Relaxed structures: amorphous Ge39Si23Se38

A learned potential made each cell by melting and quenching, and DFT then relaxed it at 0 K.

A cell of the glass, with its volume free (39 Ge, 38 Se and 23 Si atoms), relaxed in r2SCAN+rVV10:
100
Lattice="13.6862 0 0 0 13.6862 0 0 0 13.6862" pbc="T T T"
Se 7.963 11.232 0.004
Se 2.333 2.761 0.397
Si 1.349 11.813 0.764
Si 3.654 12.107 0.982
Ge 3.887 6.295 1.218
Ge 6.866 0.795 1.356
Se 10.558 13.424 1.371
Ge 1.724 4.882 1.465
Ge 2.786 8.52 1.565
Se 4.576 10.133 1.711
Si 8.412 12.676 1.725
Ge 11.249 9.101 1.751
Ge 8.977 8.055 1.878
Si 3.718 2.413 2.145
Si 5.605 3.829 2.066
Si 4.637 0.214 2.166
Se 9.306 5.719 2.264
Ge 11.528 11.449 2.386
Si 0.154 12.032 2.716
Se 7.285 2.515 2.977
Se 5.332 5.817 3.162
Se 13.517 0.6 3.257
Ge 1.296 8.648 3.631
Ge 12.521 8.294 3.675
Se 10.525 3.072 4.046
Ge 8.306 11.805 4.02
Se 2.75 3.202 4.056
Se 12.687 5.955 4.126
Se 7.863 9.281 4.149
Si 10.495 5.369 4.168
Se 4.599 13.058 4.325
Se 1.374 10.997 4.38
Ge 10.677 11.728 4.641
Ge 1.586 1.34 5.137
Ge 12.132 13.639 5.237
Si 6.611 13.021 5.433
Ge 11.424 9.539 5.461
Ge 2.001 7.533 5.906
Si 9.329 8.484 5.902
Se 4.226 8.79 5.944
Si 11.508 2.227 5.968
Se 9.318 6.19 6.008
Se 13.593 3.136 6.103
Se 7.979 2.971 6.704
Ge 0.106 12.507 6.782
Se 2.382 5.378 6.937
Si 6.65 1.168 7.035
Se 5.88 11.51 7.026
Se 4.491 1.873 7.214
Ge 12.834 10.264 7.247
Ge 9.812 12.229 7.384
Se 5.974 5.805 7.704
Si 5.84 8.06 7.684
Ge 0.822 8.633 7.727
Si 10.009 2.498 7.814
Ge 2.874 9.981 7.805
Ge 8.045 8.928 7.94
Ge 2.302 12.348 8.022
Si 7.845 11.258 8.238
Ge 1.134 2.1 8.354
Si 3.847 6.172 8.536
Se 12.99 0.366 8.602
Ge 9.748 0.425 8.919
Ge 11.17 10.793 8.869
Ge 4.187 0.16 8.968
Se 11.978 5.223 8.962
Si 4.115 8.492 9.171
Ge 7.35 0.599 9.31
Ge 9.844 4.065 9.709
Ge 0.057 3.797 9.929
Ge 0.799 7.69 9.98
Se 8.599 7.952 10.079
Si 10.702 8.882 10.241
Ge 1.333 11.568 10.268
Se 7.016 12.02 10.35
Se 3.756 4.918 10.443
Ge 12.556 12.146 10.384
Se 2.658 1.494 10.562
Ge 12.205 7.044 10.607
Si 1.567 5.525 10.712
Se 6.516 2.145 10.958
Ge 10.794 0.06 11.108
Si 1.807 9.425 11.328
Si 10.798 2.47 11.438
Se 4.105 8.981 11.392
Si 2.208 13.266 11.695
Se 12.948 3.007 12.063
Se 11.297 10.143 12.108
Ge 8.66 12.898 12.085
Se 4.281 12.722 12.537
Si 7.711 1.375 12.775
Ge 12.239 6.04 12.934
Se 1.112 6.082 12.911
Ge 5.646 6.486 13.053
Se 0.541 13.57 13.233
Se 9.499 2.724 13.361
Ge 12.519 8.514 13.48
Se 6.162 4.141 13.564
Se 7.587 7.947 13.677
Ge 1.12 9.524 13.668

A cell of the glass, with its volume free (39 Ge, 38 Se and 23 Si atoms), relaxed in r2SCAN+rVV10:
100
Lattice="13.5948 0 0 0 13.5948 0 0 0 13.5948" pbc="T T T"
Se 4.041 8.045 0.295
Se 9.912 1.822 0.605
Ge 9.065 4.048 1.131
Si 6.873 12.907 1.101
Si 5.365 4.63 1.154
Ge 5.526 9.549 1.374
Si 3.406 13.151 1.377
Ge 7.841 8.685 1.458
Se 1.339 9.953 1.505
Si 9.342 10.585 1.499
Si 1.608 1.087 1.69
Si 3.102 4.179 1.777
Ge 13.066 11.469 1.794
Se 12.778 3.957 1.993
Ge 11.991 7.687 2.148
Se 5.313 0.594 2.18
Ge 7.251 4.979 2.586
Se 2.399 6.225 2.592
Si 2.859 11.246 2.653
Ge 11.321 10.069 2.785
Se 8.2 12.091 2.8
Si 10.647 4.323 2.851
Ge 0.08 6.025 3.042
Si 0.358 13.264 3.078
Se 2.479 2.559 3.264
Ge 7.972 7.246 3.424
Se 4.581 10.043 3.521
Ge 10.326 6.576 3.555
Se 12.232 0.379 4.352
Se 9.925 2.799 4.417
Si 7.83 3.763 4.544
Se 1.916 12.298 4.503
Se 6.341 2.121 5.051
Se 13.122 5.045 5.174
Se 1.237 8.456 5.3
Ge 11.038 10.396 5.29
Ge 4.815 5.469 5.744
Si 11.435 6.487 5.673
Ge 7.319 7.879 5.847
Ge 12.528 8.549 6.086
Se 7.412 11.924 6.087
Ge 7.971 5.423 6.311
Ge 0.094 13.514 6.3
Se 2.537 4.875 6.432
Ge 8.859 9.949 6.615
Se 4.553 7.743 6.705
Si 2.35 7.088 6.779
Se 3.328 1.37 7.08
Se 13.515 2.408 7.073
Ge 12.099 11.746 7.198
Si 6.728 2.433 7.268
Ge 10.208 5.24 7.315
Se 3.991 11.126 7.269
Se 8.931 2.021 7.612
Si 5.904 12.226 7.807
Se 6.244 4.613 7.904
Si 5.268 0.912 8.225
Ge 12.699 9.535 8.254
Si 1.57 1.722 8.548
Ge 12.157 3.927 8.552
Se 10.642 12.884 8.655
Ge 9.343 10.914 8.999
Se 1.821 7.186 9.119
Ge 9.571 6.606 9.231
Se 7.586 7.953 9.276
Si 1.166 9.512 9.462
Ge 3.084 11.125 9.569
Ge 11.654 7.78 9.675
Se 0.861 13.489 9.672
Ge 13.275 5.914 9.825
Ge 7.207 11.875 9.764
Ge 9.236 2.423 9.991
Se 2.067 3.327 10.017
Se 11.626 2.261 10.268
Se 5.492 1.564 10.498
Se 4.496 9.265 10.506
Ge 8.761 4.76 10.748
Ge 7.802 0.508 10.8
Ge 6.349 4.095 11.192
Se 4.784 5.883 11.167
Ge 2.296 1.169 11.382
Si 7.939 8.779 11.445
Ge 9.881 10.221 11.351
Si 6.245 10.379 11.399
Se 0.558 9.724 11.686
Ge 11.884 8.899 11.766
Se 13.56 5.713 12.317
Se 3.692 12.4 12.83
Ge 9.56 5.604 12.945
Ge 12.157 3.509 12.979
Ge 8.472 0.206 13.165
Ge 0.718 2.023 13.205
Si 7.773 7.228 13.164
Si 9.973 11.832 13.154
Se 2.533 3.683 13.251
Si 5.522 6.451 13.267
Ge 11.687 6.996 13.295
Se 6.253 3 13.387
Si 5.637 11.351 13.443
Se 12.18 12.516 13.379

A cell of the glass, with its volume free (39 Ge, 38 Se and 23 Si atoms), relaxed in r2SCAN+rVV10:
100
Lattice="13.6965 0 0 0 13.6965 0 0 0 13.6965" pbc="T T T"
Ge 12.512 1.604 0.146
Ge 0.122 8.126 0.144
Ge 7.044 4.874 0.258
Se 2.567 12.401 0.479
Ge 5.885 6.912 0.733
Se 13.133 10.267 0.861
Ge 1.734 4.848 1.263
Se 4.493 2.505 1.357
Se 10.903 4.356 1.611
Se 10.175 8.067 1.646
Ge 7.242 13.236 1.588
Ge 8.615 1.501 1.73
Si 6.764 3.079 1.693
Si 1.46 10.87 1.78
Se 0.085 6.719 2.166
Se 2.792 9.076 2.227
Si 6.065 10.058 2.246
Se 8.197 11.117 2.365
Si 12.58 0.819 2.465
Si 11.458 6.395 2.49
Se 11.32 12.602 2.497
Se 6.239 7.887 2.907
Se 5.299 13.633 3.114
Ge 1.903 3.253 3.227
Se 1.028 0.448 3.3
Se 7.392 4.045 3.689
Si 1.181 11.914 3.82
Ge 5.056 11.371 3.988
Ge 9.039 2.237 4.105
Ge 11.638 2.148 4.252
Ge 8.598 12.544 4.565
Ge 13.557 3.735 4.719
Se 3.738 3.952 4.683
Se 11.168 6.958 4.654
Si 11.642 12.185 4.785
Se 13.373 10.771 5.073
Si 3.05 11.749 5.214
Ge 5.787 0.338 5.65
Se 10.013 10.898 5.664
Si 12.307 5.361 5.895
Se 6.613 11.662 5.881
Se 11.725 0.446 5.968
Se 3.457 0.085 6.231
Se 1.937 6.608 6.337
Ge 7.88 1.822 6.506
Se 2.61 9.938 6.451
Si 2.517 4.371 6.562
Se 7.046 4.053 6.835
Se 10.67 4.092 6.813
Se 0.74 2.986 6.874
Se 5.855 7.691 6.852
Se 12.459 8.444 7.408
Si 13.651 6.429 7.486
Ge 4.787 9.813 7.629
Se 3.982 3.968 8.291
Ge 10.344 5.23 8.898
Ge 6.928 7.174 8.914
Si 10.937 7.634 8.942
Ge 7.772 1.104 8.995
Ge 7.861 4.822 8.993
Se 7.646 10.917 9.217
Se 13.334 12.119 9.324
Se 5.499 0.314 9.379
Ge 8.785 8.756 9.4
Se 11.813 1.747 9.455
Ge 11.108 11.134 9.582
Si 3.726 9.087 9.687
Ge 9.18 12.818 9.689
Ge 0.825 5.977 9.754
Se 1.826 1.052 10.084
Si 2.743 4.592 10.116
Se 1.601 8.296 10.189
Si 13.369 0.358 10.491
Si 11.404 3.764 10.534
Se 3.347 11.197 10.558
Si 7.626 3 10.661
Ge 5.374 7.731 10.714
Se 12.242 8.416 10.671
Si 4.273 5.773 11.411
Si 13.135 4.994 11.549
Ge 6.095 0.887 11.629
Si 2.236 2.762 11.581
Si 9.613 3.204 11.915
Ge 5.907 4.155 11.926
Ge 8.953 8.797 11.887
Ge 9.082 12.878 12.174
Se 10.396 10.797 12.319
Si 12.285 6.974 12.42
Ge 4.404 2.356 12.635
Se 13.093 13.314 12.608
Ge 6.627 8.503 12.664
Ge 3.378 10.597 12.826
Ge 6.754 12.623 12.978
Ge 0.49 3.498 13.141
Si 10.149 7.209 13.223
Ge 10.031 1.307 13.36
Ge 9.374 4.987 13.476
Ge 2.511 8.4 13.569
Ge 5.672 10.506 13.576
Ge 3.57 6.219 13.678

A cell of the glass, with its volume free (39 Ge, 38 Se and 23 Si atoms), relaxed in r2SCAN+rVV10:
100
Lattice="13.5543 0 0 0 13.5543 0 0 0 13.5543" pbc="T T T"
Ge 4.356 9.751 0.036
Si 9.686 12.54 0.04
Si 6.762 10.029 0.076
Si 1.815 6.775 0.344
Se 13.28 11.911 0.271
Se 7.917 3.419 0.504
Se 11.142 5.551 0.516
Se 5.591 6.366 0.531
Se 0.631 8.719 0.468
Ge 2.757 2.708 0.614
Ge 8.772 5.724 0.625
Se 10.668 8.892 0.662
Se 13.069 2.582 0.783
Si 4.341 12.995 1.387
Se 6.58 13.308 1.88
Ge 3.714 10.763 2.167
Se 2.022 5.605 2.278
Ge 7.467 9.349 2.312
Si 10.177 12.492 2.323
Se 3.162 1.061 2.378
Si 12.517 12.248 2.405
Ge 1.572 9.519 2.5
Ge 7.948 6.891 2.643
Si 11.99 1.9 2.657
Se 9.827 1.17 2.887
Se 5.417 3.906 3.225
Ge 11.286 8.786 3.166
Ge 9.311 10.509 3.527
Se 13.38 0.38 3.639
Si 5.395 9.749 3.563
Se 12.206 3.971 3.694
Ge 2.17 7.468 3.767
Se 13.248 10.503 3.76
Ge 6.089 6.055 3.995
Se 9.63 6.783 4.54
Ge 4.46 7.78 4.616
Si 10.5 4.665 5.031
Se 0.431 6.542 5.13
Se 5.771 11.428 5.073
Si 4.612 3.172 5.198
Se 8.663 3.376 5.242
Se 2.344 2.975 5.273
Si 7.961 10.946 5.523
Se 5.305 1.052 5.608
Ge 7.488 5.454 5.963
Se 2.081 12.709 6.11
Si 3.166 1.115 6.369
Se 9.143 12.734 6.397
Se 1.991 9.438 6.683
Se 11.669 8.844 6.82
Se 7.809 8.983 6.773
Se 12.88 1.124 6.991
Se 11.76 5.065 7.043
Si 0.289 7.913 6.968
Ge 3.952 7.948 7.012
Se 5.35 4.338 7.059
Ge 3.14 5.543 7.32
Si 1.112 0.07 8.023
Si 5.811 9.199 7.98
Ge 8.536 5.621 8.204
Ge 10.648 7.045 8.165
Se 7.564 1.89 8.493
Ge 10.009 3.604 8.474
Se 2.855 1.453 8.618
Se 5.21 11.287 8.627
Si 8.657 13.409 8.562
Ge 11.974 11.758 8.687
Si 11.725 1.858 8.825
Ge 0.433 7.092 9.302
Ge 3.426 4.998 9.775
Ge 7.153 12.03 9.79
Se 0.635 12.314 9.765
Ge 10.629 0.001 9.901
Ge 5.975 8.015 10.041
Ge 7.085 5.812 10.193
Se 1.942 8.688 10.243
Se 8.784 10.078 10.209
Ge 1.004 4.838 10.323
Ge 11.826 7.714 10.286
Ge 12.87 2.961 10.622
Ge 11.363 10.199 10.593
Ge 3.773 7.239 10.743
Ge 7.011 2.093 10.848
Ge 10.642 4.095 10.836
Ge 5.46 4.057 10.95
Ge 6.34 13.375 11.676
Si 7.486 8.859 11.75
Si 10.811 6.215 11.859
Se 3.277 11.085 11.899
Si 9.037 2.715 12.032
Ge 8.511 6.734 11.981
Se 2.819 1.341 12.093
Ge 10.494 0.802 12.276
Ge 13.065 1.005 12.381
Si 4.112 13.093 12.583
Se 0.624 5.271 12.669
Ge 11.194 10.819 13.009
Si 3.856 7.458 13.09
Ge 5.273 3.961 13.469
Si 7.391 12.286 13.527

A cell of the glass, with its volume free (39 Ge, 38 Se and 23 Si atoms), relaxed in r2SCAN+rVV10:
100
Lattice="13.7564 0 0 0 13.7564 0 0 0 13.7564" pbc="T T T"
Se 6.81 11.482 0.1
Ge 12.757 12.098 0.259
Si 7.473 5.983 0.39
Si 4.579 10.947 0.41
Se 10.933 5.241 0.685
Ge 1.144 9.206 0.77
Ge 4.435 2.977 0.919
Si 5.336 5.212 0.953
Si 8.864 4.317 1.075
Ge 3.16 12.654 1.226
Se 9.823 0.634 1.369
Se 0.651 6.017 1.482
Se 8.029 7.923 1.541
Se 12.553 8.909 1.513
Ge 1.026 11.489 1.595
Si 2.997 7.986 1.686
Se 5.872 1.289 1.84
Ge 0.549 3.729 2.053
Se 4.688 9.497 2.158
Ge 11.251 12.674 2.534
Ge 2.781 3.218 2.776
Se 9.637 10.843 3.033
Ge 4.229 0.037 3.11
Ge 10.337 2.285 3.145
Ge 12.689 6.854 3.071
Ge 8.014 3.338 3.201
Se 5.615 5.78 3.157
Ge 13.411 10.342 3.428
Ge 0.27 0.433 3.465
Ge 12.737 2.676 3.647
Ge 2.705 7.231 3.991
Ge 2.484 1.302 4.241
Ge 3.681 4.934 4.274
Se 0.552 8.186 4.649
Se 10.436 0.271 4.666
Se 5.441 12.484 4.727
Se 8.493 5.019 5.098
Ge 7.577 7.542 5.141
Si 10.027 10.447 5.218
Se 4.127 8.678 5.325
Ge 12.71 13.686 5.52
Se 10.093 8.252 5.612
Se 7.418 1.555 5.849
Si 12.641 3.528 5.966
Se 0.926 4.591 6.009
Se 12.174 11.211 6.202
Si 5.505 0.394 6.327
Ge 3.542 1.762 6.38
Ge 4.483 4.041 6.518
Ge 7.032 3.803 6.626
Se 8.75 11.705 6.705
Se 11.335 5.087 7.003
Si 12.593 1.573 7.261
Si 4.597 7.641 7.3
Se 6.81 7.215 7.517
Se 1.538 12.377 7.721
Si 10.646 11.571 7.987
Si 3.589 5.647 8.052
Si 2.42 0.716 8.23
Se 10.462 1.541 8.184
Si 1.278 5.415 8.16
Se 5.841 13.12 8.367
Se 0.546 7.552 8.541
Se 3.835 9.24 8.794
Ge 10.329 3.997 8.919
Se 7.938 4.063 8.916
Ge 0.426 1.767 8.992
Se 10.677 9.684 9.254
Se 7.046 10.263 9.556
Si 4.209 0.233 9.703
Ge 11.065 13.332 9.668
Si 0.524 3.933 9.86
Ge 0.951 12.273 10.132
Se 4.399 5.452 10.194
Si 5.256 9.279 10.544
Ge 13.229 0.349 10.71
Si 9.037 10.488 10.652
Ge 12.124 4.526 10.828
Si 0.872 7.249 10.816
Se 5.234 1.857 10.97
Se 9.188 12.776 11.011
Ge 3.097 12.529 11.214
Se 13.459 10.64 11.388
Se 12.523 6.78 11.627
Si 2.64 5.885 11.669
Se 7.464 6.157 11.88
Ge 1.771 3.708 11.962
Ge 3.693 10.351 12.018
Ge 1.471 9.193 12.093
Ge 5.855 7.861 12.306
Si 3.553 2.187 12.528
Se 9.477 9.358 12.558
Ge 10.093 1.507 12.728
Si 2.497 0.168 13.047
Ge 11.6 3.458 13.013
Ge 0.097 0.452 13.141
Se 8.157 2.911 13.122
Ge 3.934 6.78 13.539
Si 7.403 9.275 13.54
Ge 0.104 2.867 13.583

A cell of the glass, with its volume free (39 Ge, 38 Se and 23 Si atoms), relaxed in r2SCAN+rVV10:
100
Lattice="13.5931 0 0 0 13.5931 0 0 0 13.5931" pbc="T T T"
Se 2.586 9.543 0.072
Ge 8.909 9.97 0.244
Si 12.426 3.764 0.714
Ge 8.291 4.194 0.894
Si 3.613 5.84 0.861
Ge 2.669 13.151 0.867
Si 4.2 3.59 0.979
Se 6.669 10.02 1.126
Ge 6.371 0.783 1.259
Ge 10.347 2.887 1.432
Se 12.971 8.196 1.355
Si 1.371 1.439 1.5
Ge 10.153 0.434 1.607
Ge 8.694 6.643 1.551
Si 6.514 7.782 1.552
Si 12.421 10.477 1.676
Si 6.337 3.155 1.906
Se 10.231 10.704 2.219
Se 13.414 4.77 2.533
Se 2.856 2.729 2.679
Se 13.23 0.836 2.851
Ge 3.53 12.157 2.963
Se 3.293 6.207 3.082
Se 6.004 12.929 3.212
Ge 4.973 7.918 3.406
Se 0.129 11.035 3.442
Ge 3.169 9.652 3.477
Ge 0.862 8.612 3.626
Se 9.993 0.306 3.941
Ge 10.395 2.699 3.869
Ge 9.374 6.185 3.957
Ge 6.281 3.259 4.305
Si 12.271 4.084 4.436
Se 7.705 9.898 4.701
Ge 3.082 0.156 4.786
Ge 8.581 3.949 4.857
Ge 0.702 0.802 4.997
Ge 5.355 1.066 4.998
Ge 11.728 6.401 4.986
Si 5.752 7.178 5.548
Ge 8.075 7.605 5.503
Se 11.145 10.161 5.554
Se 0.282 3.088 5.87
Ge 2.854 9.795 6.023
Ge 5.479 4.846 6.061
Ge 2.843 12.149 6.607
Se 0.876 6.892 6.688
Se 8.184 13.085 6.743
Si 7.828 10.856 6.8
Se 3.37 4.061 6.881
Ge 0.482 12.815 6.948
Si 4.714 8.622 7.047
Ge 9.274 4.05 7.243
Ge 12.777 10.694 7.201
Ge 6.034 0.466 7.303
Ge 10.993 5.848 7.331
Se 10.456 1.871 7.386
Si 1.031 9.081 7.469
Si 9.865 9.891 7.456
Ge 9.279 7.598 7.689
Ge 6.856 4.043 8.005
Ge 12.561 2.653 8.068
Si 2.358 5.744 8.071
Si 5.964 10.311 8.09
Si 4.646 12.268 8.137
Si 4.056 7.215 8.749
Si 0.414 0.765 8.785
Se 11.221 10.812 9.044
Ge 12.34 4.811 9.213
Se 2.582 1.459 9.333
Ge 5.925 2.056 9.31
Se 5.916 6.004 9.597
Ge 7.792 7.706 9.652
Se 8.075 0.954 9.842
Se 1.162 4.89 9.775
Si 1.428 9.325 9.845
Si 3.461 12.993 9.983
Se 6.821 9.803 10.172
Se 3.463 8.533 10.546
Se 13.189 13.108 10.494
Ge 1.546 11.672 10.58
Ge 10.555 4.323 11.029
Se 13.336 8.463 11.233
Se 5.125 12.804 11.584
Se 10.984 1.92 11.734
Se 8.618 6.819 11.66
Si 8.729 1.706 11.846
Se 7.604 3.651 12.215
Se 8.711 11.739 12.221
Se 3.95 2.604 12.528
Se 11.978 5.391 12.806
Ge 1.47 11.573 13.041
Se 1.725 5.923 13.169
Si 0.94 8.078 13.163
Si 4.499 0.53 13.323
Se 0.346 2.332 13.278
Ge 10.168 7.843 13.34
Se 5.315 6.891 13.379
Se 12.673 11.75 13.436
Ge 8.399 0.032 13.558
